Relaxed structures: C2/m CuAl(001) on Ima2 Ba2In2O5(100)

3 cells of CuAl(001) on 2 of Ba2In2O5(100), with [130] along [01-1]; the film is strained by +0.3% and −0.1% in the plane and +0.1% along its normal. The learned potential PET-MAD placed the film on the substrate, for up to three pairs of terminations. DFT then relaxed up to 6 Å on each side of the interface, with the rest of the substrate held and the rest of the film rigid, and the same atoms of each slab alone.

The interface (45 Al, 24 Ba, 45 Cu, 24 In and 60 O atoms), relaxed in r2SCAN+rVV10:
198
Lattice="5.9602 6.109 0 -5.9602 6.109 0 0 0 56" pbc="T T F"
O -2.957 3.656 7.048
O 3.003 3.656 7.048
In -2.992 5.389 7.749
In 2.968 5.389 7.749
O -3.029 6.492 9.336
O 2.931 6.492 9.336
O -0.178 2.768 9.818
O -0.178 8.877 9.818
Ba -2.915 9.036 10.027
Ba 3.046 9.036 10.027
Ba -0.02 0.22 10.147
Ba -0.02 6.329 10.147
O -4.45 4.612 11.787
O 1.511 4.612 11.787
O -1.506 4.67 11.831
O 4.454 4.67 11.831
In -0.019 3.1 11.866
In -0.019 9.209 11.866
O 1.485 1.521 12.06
In -3.006 6.112 12.096
In 2.954 6.112 12.096
O -1.536 7.619 12.114
O 1.485 7.63 12.06
O 4.424 7.619 12.114
Ba -2.981 3.143 13.785
Ba 2.98 3.143 13.785
Ba 0 6.021 13.785
Ba 0 12.13 13.785
O -0.159 3.382 14.249
O -3.139 5.782 14.249
O 2.821 5.782 14.249
O -0.159 9.491 14.249
O -0.776 0.802 16.14
In 0.152 2.676 16.14
In -2.828 6.488 16.14
In 3.132 6.488 16.14
O -0.776 6.911 16.14
O -3.756 8.362 16.14
O 2.204 8.362 16.14
In 0.152 8.785 16.14
O -0.159 3.382 18.03
O -3.139 5.782 18.03
O 2.821 5.782 18.03
O -0.159 9.491 18.03
Ba -2.981 3.143 18.494
Ba 2.98 3.143 18.494
Ba 0 6.021 18.494
Ba 0 12.13 18.494
O 1.484 1.553 20.178
O -1.497 7.61 20.178
O 4.464 7.61 20.178
O 1.483 7.662 20.178
In -0.029 3.054 20.312
In -3.009 6.109 20.312
In 2.951 6.109 20.312
In -0.029 9.164 20.312
O -1.497 4.608 20.447
O 1.484 4.556 20.447
O 4.464 4.608 20.447
O 1.484 10.665 20.447
Ba -0.001 0.088 22.13
Ba 0 6.197 22.13
Ba -2.981 9.075 22.13
Ba 2.98 9.075 22.13
O -0.159 2.727 22.595
O -3.139 6.436 22.595
O 2.821 6.436 22.595
O -0.159 8.836 22.595
In 0.152 3.433 24.485
O -3.756 3.856 24.485
O 2.204 3.856 24.485
O -0.776 5.307 24.485
In -2.828 5.73 24.485
In 3.132 5.73 24.485
In 0.152 9.543 24.485
O -0.776 11.416 24.485
O -0.159 2.727 26.375
O -3.139 6.436 26.375
O 2.821 6.436 26.375
O -0.159 8.836 26.375
Ba -0.001 0.088 26.84
Ba 0 6.197 26.84
Ba -2.981 9.075 26.84
Ba 2.98 9.075 26.84
O -1.498 4.592 28.522
O 1.468 4.569 28.515
O 4.456 4.597 28.536
In -0.038 3.034 28.645
In -2.994 6.108 28.623
In 2.963 6.107 28.622
O 1.468 10.669 28.609
O 1.491 1.551 28.737
In -0.045 9.178 28.698
O -1.48 7.623 28.785
O 4.445 7.615 28.784
O 1.485 7.687 28.818
Ba 0.061 5.967 30.351
Ba 0.022 12.193 30.464
Ba 2.959 3.069 30.56
Ba 2.877 9.194 30.613
O 2.847 5.872 30.827
O -3.051 5.982 30.803
O -0.048 3.209 30.873
O -0.213 9.482 31.079
Cu -0.098 2.73 32.631
In -2.4 6.158 32.71
In 2.927 6.128 32.819
Cu -0.234 9.9 32.9
O 1.861 8.054 33.061
Cu -0.035 7.408 33.258
O -3.004 8.324 33.33
Cu -0.482 0.548 33.705
Cu -0.342 4.946 33.713
Cu -4.461 5.2 34.016
Al -4.359 7.623 34.269
Al 1.639 8.831 34.648
Al -1.948 8.775 34.72
Al 1.648 4.76 34.951
Al -0.486 2.823 35.125
Al -2.374 4.686 35.055
Al 3.772 6.739 35.287
Al -0.423 10.842 35.298
Al -0.436 6.646 35.528
Cu -2.725 6.787 36.407
Cu 1.725 2.699 36.481
Cu 3.347 8.764 36.54
Cu -4.25 4.643 36.613
Cu 3.406 4.633 36.563
Cu 1.756 6.763 36.613
Al -1.945 4.722 37.842
Al -4.919 6.746 37.793
Al -1.928 8.728 37.836
Cu -0.443 2.675 37.855
Al 1.017 4.69 37.852
Al 0.971 8.752 37.87
Cu -0.443 10.791 37.896
Cu -0.467 6.717 37.99
Al 4.098 6.734 37.992
Cu 1.682 2.644 39.232
Cu -4.278 4.68 39.232
Cu 3.304 4.698 39.159
Cu -2.656 6.734 39.159
Cu 1.682 6.717 39.232
Cu 3.304 8.771 39.159
Al -0.409 2.671 40.473
Al -0.409 6.743 40.473
Al -0.409 10.816 40.473
Al -2.412 4.691 40.694
Al 3.548 6.728 40.694
Al -2.412 8.764 40.694
Al 1.549 4.673 40.911
Al -4.411 6.71 40.911
Al 1.549 8.746 40.911
Cu -0.542 0.627 42.154
Cu -2.162 2.647 42.225
Cu -0.542 4.7 42.154
Cu 3.798 4.683 42.225
Cu -2.162 6.719 42.225
Cu -0.542 8.772 42.154
Al 0.167 2.654 43.475
Al -2.926 4.691 43.525
Cu 1.603 4.689 43.5
Cu -4.357 6.725 43.5
Al 0.167 6.726 43.475
Al 3.034 6.727 43.525
Al -2.926 8.764 43.525
Cu 1.603 8.761 43.5
Al 0.167 10.799 43.475
Cu -0.594 0.617 44.776
Cu -2.199 2.655 44.815
Cu -0.594 4.69 44.776
Cu 3.762 4.691 44.815
Cu -2.199 6.727 44.815
Cu -0.594 8.762 44.776
Al 1.65 4.689 46.027
Al -4.31 6.725 46.027
Al 1.65 8.761 46.027
Al -0.32 2.653 46.278
Al -0.32 6.726 46.278
Al -0.32 10.798 46.278
Al -2.339 4.69 46.515
Al 3.621 6.726 46.515
Al -2.339 8.763 46.515
Cu 1.509 2.652 47.819
Cu -4.451 4.688 47.819
Cu 1.51 6.725 47.819
Cu -0.026 0.617 47.866
Cu -0.026 4.689 47.866
Cu -0.026 8.762 47.866
Al 2.361 4.69 48.861
Al -3.599 6.726 48.861
Al 2.361 8.762 48.861
Al -0.834 2.654 49.019
Cu -2.229 4.691 49
Al -0.834 6.726 49.019
Cu 3.731 6.728 49
Cu -2.229 8.764 49
Al -0.834 10.799 49.019

The strained slab of C2/m CuAl(001) alone (45 Al and 45 Cu atoms), relaxed in r2SCAN+rVV10:
90
Lattice="5.9602 6.109 0 -5.9602 6.109 0 0 0 28.8" pbc="T T F"
Cu 1.246 2.693 6.713
Cu 1.247 6.769 6.714
Cu 1.246 10.84 6.713
Cu -0.323 0.659 6.767
Cu -0.322 4.731 6.769
Cu -0.323 8.803 6.767
Al -2.461 4.731 7.846
Al 3.499 6.77 7.847
Al -2.461 8.802 7.846
Al 1.725 4.731 7.889
Al -4.242 6.767 7.895
Al 1.719 8.805 7.895
Al -0.594 2.696 8.229
Al -0.594 6.767 8.229
Al -0.597 10.84 8.227
Cu -2.613 2.695 9.606
Cu 1.701 2.694 9.59
Cu -4.259 4.73 9.591
Cu 3.346 4.732 9.606
Cu -2.613 6.768 9.606
Cu 1.7 6.766 9.59
Al -1.91 4.734 10.848
Al 4.05 6.77 10.848
Al -1.91 8.806 10.848
Cu -0.45 2.695 10.892
Al 1.001 4.728 10.872
Al -4.96 6.765 10.873
Cu -0.45 6.767 10.892
Al 1 8.801 10.873
Cu -0.45 10.84 10.891
Cu 1.691 2.686 12.237
Cu -4.269 4.722 12.237
Cu 3.313 4.74 12.164
Cu -2.648 6.776 12.164
Cu 1.691 6.758 12.237
Cu 3.313 8.812 12.164
Al -0.4 2.712 13.479
Al -0.4 6.785 13.479
Al -0.4 10.858 13.479
Al -2.403 4.733 13.699
Al 3.557 6.769 13.699
Al -2.403 8.806 13.699
Al 1.558 4.715 13.916
Al -4.403 6.751 13.916
Al 1.558 8.788 13.916
Cu -0.533 0.668 15.159
Cu -2.154 2.688 15.23
Cu -0.533 4.741 15.159
Cu 3.807 4.725 15.23
Cu -2.154 6.761 15.23
Cu -0.533 8.814 15.159
Al 0.176 2.695 16.48
Al -2.917 4.732 16.53
Cu 1.611 4.73 16.505
Cu -4.349 6.767 16.505
Al 0.176 6.768 16.48
Al 3.043 6.769 16.53
Al -2.917 8.805 16.53
Cu 1.611 8.803 16.505
Al 0.176 10.841 16.48
Cu -0.585 0.659 17.782
Cu -2.19 2.696 17.82
Cu -0.585 4.731 17.782
Cu 3.77 4.732 17.82
Cu -2.19 6.769 17.82
Cu -0.585 8.804 17.782
Al 1.659 4.73 19.033
Al -4.301 6.767 19.033
Al 1.659 8.803 19.033
Al -0.311 2.695 19.283
Al -0.311 6.767 19.283
Al -0.311 10.84 19.283
Al -2.33 4.732 19.52
Al 3.63 6.768 19.52
Al -2.33 8.804 19.52
Cu 1.518 2.694 20.824
Cu -4.442 4.73 20.824
Cu 1.518 6.766 20.824
Cu -0.017 0.658 20.872
Cu -0.017 4.731 20.872
Cu -0.017 8.804 20.872
Al 2.37 4.731 21.866
Al -3.59 6.768 21.866
Al 2.37 8.804 21.866
Al -0.825 2.695 22.024
Cu -2.22 4.733 22.005
Al -0.825 6.768 22.024
Cu 3.74 6.769 22.005
Cu -2.22 8.806 22.005
Al -0.825 10.841 22.024

The interface (45 Al, 24 Ba, 45 Cu, 24 In and 60 O atoms), relaxed in r2SCAN+rVV10:
198
Lattice="5.9602 6.109 0 -5.9602 6.109 0 0 0 56" pbc="T T F"
O -2.957 3.656 6.722
O 3.003 3.656 6.722
In -2.992 5.389 7.423
In 2.968 5.389 7.423
O -3.029 6.492 9.01
O 2.931 6.492 9.01
O -0.178 2.768 9.492
O -0.178 8.877 9.492
Ba -2.915 9.036 9.701
Ba 3.046 9.036 9.701
Ba -0.02 0.22 9.821
Ba -0.02 6.329 9.821
In -0.019 3.1 11.54
O -4.45 4.612 11.461
O 1.511 4.612 11.461
O -1.506 4.67 11.505
O 4.454 4.67 11.505
In -0.019 9.209 11.54
O 1.485 1.521 11.734
O 1.485 7.63 11.734
In -3.006 6.112 11.769
In 2.954 6.112 11.769
O -1.536 7.619 11.787
O 4.424 7.619 11.787
Ba -2.981 3.143 13.458
Ba 2.98 3.143 13.458
Ba 0 6.021 13.458
Ba 0 12.13 13.458
O -0.159 3.382 13.923
O -3.139 5.782 13.923
O 2.821 5.782 13.923
O -0.159 9.491 13.923
O -0.776 0.802 15.813
In 0.152 2.676 15.813
In -2.828 6.488 15.813
In 3.132 6.488 15.813
O -0.776 6.911 15.813
O -3.756 8.362 15.813
O 2.204 8.362 15.813
In 0.152 8.785 15.813
O -0.159 3.382 17.704
O -3.139 5.782 17.704
O 2.821 5.782 17.704
O -0.159 9.491 17.704
Ba -2.981 3.143 18.168
Ba 2.98 3.143 18.168
Ba 0 6.021 18.168
Ba 0 12.13 18.168
O 1.484 1.553 19.852
O -1.497 7.61 19.852
O 4.464 7.61 19.852
O 1.483 7.662 19.852
In -0.029 3.054 19.986
In -3.009 6.109 19.986
In 2.951 6.109 19.986
In -0.029 9.164 19.986
O -1.497 4.608 20.12
O 1.484 4.556 20.12
O 4.464 4.608 20.12
O 1.484 10.665 20.12
Ba -0.001 0.088 21.804
Ba 0 6.197 21.804
Ba -2.981 9.075 21.804
Ba 2.98 9.075 21.804
O -0.159 2.727 22.268
O -3.139 6.436 22.268
O 2.821 6.436 22.268
O -0.159 8.836 22.268
In 0.152 3.433 24.159
O -3.756 3.856 24.159
O 2.204 3.856 24.159
O -0.776 5.307 24.159
In -2.828 5.73 24.159
In 3.132 5.73 24.159
In 0.152 9.543 24.159
O -0.776 11.416 24.159
O -0.159 2.727 26.049
O -3.139 6.436 26.049
O 2.821 6.436 26.049
O -0.159 8.836 26.049
Ba -0.001 0.088 26.513
Ba 0 6.197 26.513
Ba -2.981 9.075 26.513
Ba 2.98 9.075 26.513
O -1.528 4.629 28.064
O 1.494 4.583 28.18
In -0.044 3.059 28.279
O 4.45 4.576 28.254
In -3.011 6.115 28.29
In 2.962 6.102 28.288
O 1.456 10.691 28.318
O 1.477 1.529 28.44
O 4.468 7.563 28.418
In -0.024 9.16 28.404
O -1.506 7.628 28.484
O 1.492 7.647 28.509
Ba 2.801 3.119 30.138
Ba -0.045 5.895 30.111
Ba -0.022 0.082 30.244
Ba -2.814 3.138 30.159
O -0.187 3.369 30.356
O 3.002 5.802 30.648
O -2.886 5.864 30.575
O -0.125 9.34 30.696
O 1.378 1.749 32.141
Al 0.275 8.792 32.25
In -2.891 6.682 32.406
O 1.989 8.45 32.451
In 2.774 5.911 32.63
Al 0.47 2.202 33.531
Al 2.941 8.438 33.933
Al 0.286 5.998 33.966
Cu -1.207 8.032 33.98
Cu 4.709 6.711 34.238
Cu -1.216 3.89 34.263
Al -0.715 10.413 34.358
Al -2.277 6.031 34.867
Cu -5.029 6.074 35.141
Cu 0.937 4.033 35.303
Cu 2.5 6.135 35.304
Cu -3.454 8.168 35.369
Cu 0.833 8.195 35.419
Cu -3.466 4.088 35.492
Al 0.414 1.981 36.555
Al 4.532 6.044 36.645
Al -1.4 8.198 36.584
Al -1.404 4.1 36.747
Al 0.615 6.07 36.802
Al 0.578 10.239 36.846
Al 2.611 4.04 37.038
Al 2.635 8.152 37.062
Al -3.468 6.186 37.2
Cu 0.368 8.134 38.313
Cu -1.242 2.033 38.351
Cu 0.389 4.056 38.38
Cu -5.644 6.13 38.412
Cu -1.252 6.12 38.352
Cu -1.276 10.179 38.361
Al 1.1 2.034 39.702
Al -1.994 4.071 39.652
Cu 2.531 4.073 39.677
Cu -3.429 6.109 39.677
Al 1.1 6.107 39.702
Al 3.967 6.108 39.652
Al -1.994 8.144 39.652
Cu 2.531 8.145 39.677
Al 1.1 10.18 39.702
Cu -1.232 2.027 40.95
Cu -1.232 6.1 40.95
Cu -1.232 10.172 40.95
Cu 0.39 4.081 41.023
Cu -5.57 6.117 41.023
Cu 0.39 8.154 41.023
Al 2.481 4.054 42.264
Al -3.479 6.091 42.264
Al 2.481 8.127 42.264
Al -1.476 4.07 42.485
Al 4.484 6.106 42.485
Al -1.476 8.143 42.485
Al 0.523 2.052 42.702
Al 0.523 6.124 42.702
Al 0.523 10.197 42.702
Cu -3.346 4.062 43.945
Cu 2.614 6.098 43.945
Cu -3.346 8.134 43.945
Cu -1.726 2.042 44.016
Cu -1.726 6.115 44.016
Cu -1.726 10.187 44.016
Cu 0.464 2.034 45.275
Al -0.962 4.071 45.318
Al 1.887 4.068 45.266
Al -4.073 6.104 45.266
Cu 0.464 6.107 45.275
Al 4.998 6.108 45.318
Al -0.962 8.144 45.318
Al 1.887 8.14 45.266
Cu 0.464 10.18 45.275
Cu -1.716 2.033 46.539
Cu -3.329 4.071 46.539
Cu -1.716 6.106 46.539
Cu 2.632 6.107 46.539
Cu -3.329 8.143 46.539
Cu -1.716 10.179 46.539
Al 0.335 2.035 47.871
Al 0.335 6.107 47.871
Al 0.336 10.18 47.871
Al 2.589 4.07 48.214
Al -3.371 6.106 48.214
Al 2.589 8.143 48.214
Al -1.547 4.07 48.271
Al 4.413 6.107 48.271
Al -1.547 8.143 48.271
Cu -3.785 4.071 49.406
Cu 0.565 4.07 49.354
Cu -5.396 6.107 49.354
Cu 2.175 6.107 49.406
Cu -3.785 8.144 49.406
Cu 0.565 8.143 49.354

The strained slab of C2/m CuAl(001) alone (45 Al and 45 Cu atoms), relaxed in r2SCAN+rVV10:
90
Lattice="5.9602 6.109 0 -5.9602 6.109 0 0 0 28.8" pbc="T T F"
Al 0.13 2.066 6.724
Cu -1.273 4.102 6.743
Al 0.13 6.139 6.724
Cu 4.687 6.139 6.743
Cu -1.273 8.175 6.743
Al 0.13 10.211 6.724
Al 3.308 4.102 6.872
Al -2.652 6.139 6.872
Al 3.308 8.175 6.872
Cu -3.478 4.102 7.925
Cu 0.916 4.102 7.861
Cu -5.044 6.139 7.861
Cu 2.482 6.139 7.925
Cu -3.478 8.175 7.925
Cu 0.916 8.175 7.861
Al -1.379 4.103 9.233
Al 4.581 6.139 9.233
Al -1.379 8.176 9.233
Al 0.63 2.066 9.465
Al 0.63 6.139 9.465
Al 0.63 10.211 9.465
Al 2.606 4.103 9.725
Al -3.355 6.139 9.725
Al 2.605 8.175 9.725
Cu -1.246 2.067 10.961
Cu 0.371 4.102 11.002
Cu -5.59 6.139 11.002
Cu -1.246 6.139 10.961
Cu 0.371 8.175 11.002
Cu -1.246 10.212 10.961
Al 1.136 2.066 12.32
Al -1.957 4.103 12.27
Cu 2.567 4.105 12.295
Cu -3.393 6.141 12.295
Al 1.136 6.139 12.32
Al 4.003 6.14 12.27
Al -1.957 8.176 12.27
Cu 2.567 8.177 12.295
Al 1.136 10.211 12.32
Cu -1.195 2.059 13.568
Cu 0.426 4.113 13.641
Cu -5.534 6.149 13.641
Cu -1.195 6.132 13.568
Cu 0.426 8.186 13.641
Cu -1.195 10.204 13.568
Al 2.517 4.086 14.883
Al -3.443 6.123 14.883
Al 2.517 8.159 14.883
Al -1.44 4.102 15.103
Al 4.521 6.138 15.103
Al -1.44 8.175 15.103
Al 0.559 2.084 15.321
Al 0.56 6.156 15.321
Al 0.56 10.229 15.321
Cu -1.689 2.074 16.634
Cu -3.31 4.094 16.563
Cu -1.689 6.147 16.634
Cu 2.65 6.13 16.563
Cu -3.31 8.166 16.563
Cu -1.689 10.219 16.634
Cu 0.5 2.066 17.893
Al -0.926 4.104 17.936
Al 1.924 4.1 17.884
Al -4.036 6.136 17.884
Cu 0.5 6.139 17.893
Al 5.034 6.14 17.936
Al -0.926 8.176 17.936
Al 1.924 8.172 17.884
Cu 0.5 10.212 17.893
Cu -1.679 2.065 19.157
Cu -3.292 4.103 19.157
Cu -1.679 6.138 19.157
Cu 2.668 6.139 19.157
Cu -3.292 8.175 19.157
Cu -1.679 10.211 19.157
Al 0.372 2.067 20.489
Al 0.372 6.139 20.489
Al 0.372 10.212 20.489
Al 2.625 4.102 20.832
Al -3.335 6.138 20.832
Al 2.625 8.175 20.832
Al -1.511 4.103 20.89
Al 4.449 6.139 20.89
Al -1.511 8.175 20.89
Cu -3.748 4.103 22.024
Cu 0.601 4.102 21.972
Cu -5.359 6.139 21.972
Cu 2.212 6.139 22.024
Cu -3.748 8.176 22.024
Cu 0.601 8.175 21.972

The interface (45 Al, 24 Ba, 45 Cu, 24 In and 60 O atoms), relaxed in r2SCAN+rVV10:
198
Lattice="5.9602 6.109 0 -5.9602 6.109 0 0 0 56" pbc="T T F"
O -2.957 3.656 6.998
O 3.003 3.656 6.998
In -2.992 5.389 7.7
In 2.968 5.389 7.7
O -3.029 6.492 9.287
O 2.931 6.492 9.287
O -0.178 2.768 9.768
O -0.178 8.877 9.768
Ba -2.915 9.036 9.978
Ba 3.046 9.036 9.978
Ba -0.02 0.22 10.097
Ba -0.02 6.329 10.097
O -4.45 4.612 11.737
O 1.511 4.612 11.737
In -0.019 3.1 11.816
O -1.506 4.67 11.781
O 4.454 4.67 11.781
In -0.019 9.209 11.816
O 1.485 1.521 12.011
In -3.006 6.112 12.046
In 2.954 6.112 12.046
O 1.485 7.63 12.011
O -1.536 7.619 12.064
O 4.424 7.619 12.064
Ba -2.981 3.143 13.735
Ba 2.98 3.143 13.735
Ba 0 6.021 13.735
Ba 0 12.13 13.735
O -0.159 3.382 14.199
O -3.139 5.782 14.199
O 2.821 5.782 14.199
O -0.159 9.491 14.199
O -0.776 0.802 16.09
In 0.152 2.676 16.09
In -2.828 6.488 16.09
In 3.132 6.488 16.09
O -0.776 6.911 16.09
O -3.756 8.362 16.09
O 2.204 8.362 16.09
In 0.152 8.785 16.09
O -0.159 3.382 17.98
O -3.139 5.782 17.98
O 2.821 5.782 17.98
O -0.159 9.491 17.98
Ba -2.981 3.143 18.445
Ba 2.98 3.143 18.445
Ba 0 6.021 18.445
Ba 0 12.13 18.445
O 1.484 1.553 20.128
O -1.497 7.61 20.128
O 4.464 7.61 20.128
O 1.483 7.662 20.128
In -0.029 3.054 20.262
In -3.009 6.109 20.262
In 2.951 6.109 20.262
In -0.029 9.164 20.262
O -1.497 4.608 20.397
O 1.484 4.556 20.397
O 4.464 4.608 20.397
O 1.484 10.665 20.397
Ba -0.001 0.088 22.08
Ba 0 6.197 22.08
Ba -2.981 9.075 22.08
Ba 2.98 9.075 22.08
O -0.159 2.727 22.545
O -3.139 6.436 22.545
O 2.821 6.436 22.545
O -0.159 8.836 22.545
In 0.152 3.433 24.435
O -3.756 3.856 24.435
O 2.204 3.856 24.435
O -0.776 5.307 24.435
In -2.828 5.73 24.435
In 3.132 5.73 24.435
In 0.152 9.543 24.435
O -0.776 11.416 24.435
O -0.159 2.727 26.326
O -3.139 6.436 26.326
O 2.821 6.436 26.326
O -0.159 8.836 26.326
Ba -0.001 0.088 26.79
Ba 0 6.197 26.79
Ba -2.981 9.075 26.79
Ba 2.98 9.075 26.79
O -1.491 4.593 28.423
O 1.465 4.572 28.496
O 4.454 4.615 28.467
O 1.478 10.691 28.547
In -0.034 3.048 28.602
In -2.974 6.095 28.599
In 2.946 6.104 28.567
In -0.039 9.181 28.628
O -1.491 7.622 28.729
O 4.445 7.609 28.725
O 1.482 7.673 28.737
O -4.457 7.647 28.759
Ba 0.028 6.031 30.37
Ba -0.006 12.202 30.361
Ba -2.95 9.171 30.525
Ba 2.866 9.182 30.524
O -0.134 3.24 30.803
O -2.812 5.812 30.841
O 2.851 5.89 30.823
O -0.14 9.436 30.851
Cu -0.16 2.757 32.54
Cu -0.066 9.971 32.62
In -2.361 5.934 32.828
In 2.823 6.164 32.813
O -2.963 8.034 33.034
O 1.71 8.062 33.014
Cu 5.455 6.425 33.564
Cu -0.051 7.508 33.814
Al 1.507 1.621 33.894
Cu -0.061 4.911 33.893
Cu -4.505 5.142 34.107
Al 2.14 8.594 34.661
Al -0.894 2.434 34.857
Cu -2.248 8.581 34.929
Al -0.768 10.489 34.918
Cu -2.349 4.364 35.022
Al 2.141 4.388 34.962
Cu 3.637 6.464 35.2
Al -1.238 6.414 35.573
Cu -0.087 0.342 36.243
Cu 1.41 6.447 36.191
Cu 1.518 2.357 36.269
Cu -0.105 8.472 36.27
Cu -0.144 4.35 36.357
Cu 1.509 10.44 36.37
Al -2.216 8.461 37.496
Al -2.207 4.38 37.571
Al 3.778 6.385 37.594
Al -4.136 6.42 37.657
Al 1.79 8.414 37.722
Al 1.747 4.397 37.771
Al -0.258 2.32 37.969
Al -0.263 10.476 37.99
Al -0.211 6.455 38.1
Cu 3.616 4.358 39.246
Cu -2.344 6.394 39.246
Cu 3.616 8.43 39.246
Cu 1.995 2.338 39.317
Cu -3.965 4.374 39.317
Cu 1.995 6.411 39.317
Cu -0.2 2.332 40.592
Al -1.635 4.367 40.567
Al 1.232 4.366 40.617
Al -4.729 6.403 40.617
Cu -0.2 6.405 40.592
Al 4.325 6.404 40.567
Al -1.635 8.44 40.567
Al 1.232 8.439 40.617
Cu -0.2 10.477 40.592
Cu 1.942 2.341 41.938
Cu -4.019 4.377 41.938
Cu 3.563 4.359 41.865
Cu -2.397 6.396 41.865
Cu 1.942 6.413 41.938
Cu 3.563 8.432 41.865
Al -0.149 2.314 43.18
Al -0.149 6.387 43.18
Al -0.149 10.459 43.18
Al -2.153 4.366 43.4
Al 3.808 6.402 43.4
Al -2.153 8.438 43.4
Al 1.808 4.384 43.618
Al -4.152 6.42 43.618
Al 1.808 8.457 43.618
Cu -1.895 2.33 44.889
Cu -0.284 4.362 44.86
Cu 4.066 4.366 44.889
Cu -1.895 6.402 44.889
Cu 5.676 6.399 44.86
Cu -0.284 8.435 44.86
Cu 1.886 4.365 46.145
Cu -4.074 6.402 46.145
Cu 1.886 8.438 46.145
Al 0.445 2.327 46.175
Al -2.641 4.365 46.21
Al 0.445 6.4 46.175
Al 3.319 6.401 46.21
Al -2.641 8.437 46.21
Al 0.445 10.473 46.175
Cu -1.909 2.328 47.526
Cu -0.301 4.364 47.482
Cu 4.052 4.364 47.526
Cu -1.909 6.401 47.526
Cu 5.659 6.401 47.482
Cu -0.301 8.437 47.482
Al 1.867 4.366 48.725
Al -4.094 6.402 48.725
Al 1.867 8.439 48.725
Al 0.031 2.328 49.072
Al -2.226 4.364 49.079
Al 0.031 6.4 49.072
Al 3.734 6.401 49.079
Al -2.226 8.437 49.079
Al 0.031 10.473 49.072

The strained slab of C2/m CuAl(001) alone (45 Al and 45 Cu atoms), relaxed in r2SCAN+rVV10:
90
Lattice="5.9602 6.109 0 -5.9602 6.109 0 0 0 28.8" pbc="T T F"
Cu 0.059 0.326 6.741
Cu 1.424 2.362 6.717
Cu 0.059 4.399 6.741
Cu 1.424 6.435 6.717
Cu 0.059 8.471 6.741
Cu 1.424 10.508 6.717
Al -0.819 2.362 7.798
Al 2.328 4.399 7.758
Al -3.633 6.435 7.759
Al -0.819 6.435 7.798
Al 2.328 8.472 7.759
Al -0.819 10.508 7.798
Cu -2.239 4.399 7.94
Cu 3.721 6.435 7.94
Cu -2.239 8.472 7.94
Cu 1.565 2.363 9.231
Cu 1.565 6.436 9.231
Cu 1.565 10.508 9.231
Cu -0.093 0.326 9.262
Cu -0.094 4.399 9.262
Cu -0.093 8.471 9.262
Al -2.166 4.396 10.491
Al 3.795 6.433 10.491
Al -2.166 8.469 10.491
Al 1.819 4.401 10.668
Al -4.141 6.437 10.668
Al 1.819 8.473 10.668
Al -0.226 2.362 10.91
Al -0.226 6.435 10.91
Al -0.226 10.508 10.91
Cu 3.658 4.389 12.18
Cu -2.302 6.426 12.18
Cu 3.658 8.462 12.18
Cu 2.038 2.37 12.251
Cu -3.923 4.406 12.251
Cu 2.038 6.442 12.251
Cu -0.158 2.364 13.526
Al -1.593 4.399 13.501
Cu -0.158 6.437 13.526
Al 4.367 6.435 13.501
Al -1.593 8.472 13.501
Cu -0.158 10.509 13.526
Al 1.274 4.398 13.551
Al -4.686 6.434 13.551
Al 1.274 8.471 13.551
Cu 3.605 4.391 14.799
Cu -2.355 6.427 14.799
Cu 3.605 8.464 14.799
Cu 1.984 2.373 14.872
Cu -3.976 4.409 14.872
Cu 1.984 6.445 14.872
Al -0.107 2.346 16.114
Al -0.107 6.418 16.114
Al -0.107 10.491 16.114
Al -2.11 4.398 16.334
Al 3.85 6.434 16.334
Al -2.11 8.47 16.334
Al 1.85 4.416 16.552
Al -4.11 6.452 16.552
Al 1.851 8.488 16.552
Cu -0.242 0.321 17.794
Cu -1.853 2.361 17.823
Cu -0.242 4.394 17.794
Cu 4.108 4.398 17.823
Cu -1.853 6.434 17.823
Cu -0.242 8.467 17.794
Al 0.487 2.359 19.109
Al -2.599 4.396 19.144
Cu 1.928 4.397 19.08
Cu -4.032 6.433 19.08
Al 0.487 6.432 19.109
Al 3.361 6.433 19.144
Al -2.599 8.469 19.144
Cu 1.928 8.47 19.08
Al 0.487 10.505 19.109
Cu -0.259 0.323 20.416
Cu -0.259 4.396 20.416
Cu -0.259 8.469 20.416
Cu -1.866 2.36 20.461
Cu 4.094 4.396 20.461
Cu -1.867 6.432 20.461
Al 1.909 4.398 21.659
Al -4.051 6.434 21.659
Al 1.909 8.47 21.659
Al 0.073 2.359 22.006
Al -2.184 4.396 22.013
Al 0.073 6.432 22.006
Al 3.776 6.432 22.013
Al -2.184 8.469 22.013
Al 0.073 10.505 22.006
